Sc4SiS4 (Cc)

This crystal was derived from In4SiS4 (Cc; itself a constructed crystal) by replacing In by Sc.

Method
r2SCAN: meta-GGA DFT (VASP), gave the structure
PBEsol: plane-wave DFT (VASP), relaxed for itself
PET-OMat-S: machine-learned potential, relaxed for itself

Computing times, on virtual CPUs of a shared Intel Xeon server
Method | k-points | One run
r2SCAN (VASP) | 4×4×5 | 3.3 min on 6 CPUs
PBEsol (VASP) | 4×4×5 | 3.2 min on 4 CPUs
HSE06 (VASP) | 2×2×3 | 6.6 min on 16 CPUs
PET-OMat-S | n/a | under 1 s on 1 CPU
One run is the wall time to compute the 18-atom cell from scratch, at fixed geometry with those k-points, plus any analysis of its bands, orbitals and charges, which differs between methods.

An atom moved by 1.7 Å as the cell relaxed, so its bonds may not be those that it was built with. The cell's proportions changed by 52% as it relaxed. The formation energy's elemental references include the S8 molecule. The density of states is a broadened average over interpolated bands, and can be 20% or more from the value at the Fermi level itself.

Structure
data_Sc4SiS4
_symmetry_space_group_name_H-M 'Cc'
_symmetry_Int_Tables_number 9
_cell_length_a 12.479
_cell_length_b 8.357
_cell_length_c 6.943
_cell_angle_alpha 90
_cell_angle_beta 103.18
_cell_angle_gamma 90
loop_
_atom_site_label
_atom_site_fract_x
_atom_site_fract_y
_atom_site_fract_z
Si1 0.3891 0.2467 0.1624
S1 0.2126 0.0809 0.701
S2 0.2375 0.488 0.0886
S3 0.4914 0.678 0.1791
S4 0.0184 0.565 0.2944
Sc1 0.3882 0.5047 0.3994
Sc2 0.1617 0.2027 0.0167
Sc3 0.0851 0.6945 0.0089
Sc4 0.3641 0.0647 0.4931

Properties
Method | Formation energy (eV/atom) | Volume per atom (Å³) | Bulk modulus (GPa) | Density of states within 0.4 eV of E_F (states/eV per atom)
r2SCAN | −1.585 | 19.58 | n/a | 0.50
PBEsol | −1.480 | 18.82 | n/a | 0.49
PET-OMat-S | −1.378 | 19.64 | 78 | n/a

It has no band gap in r2SCAN, and the states at the Fermi level are mainly Sc d.

Stability
At 0 K, PET-OMat-S finds no imaginary vibration in a supercell of 36 atoms.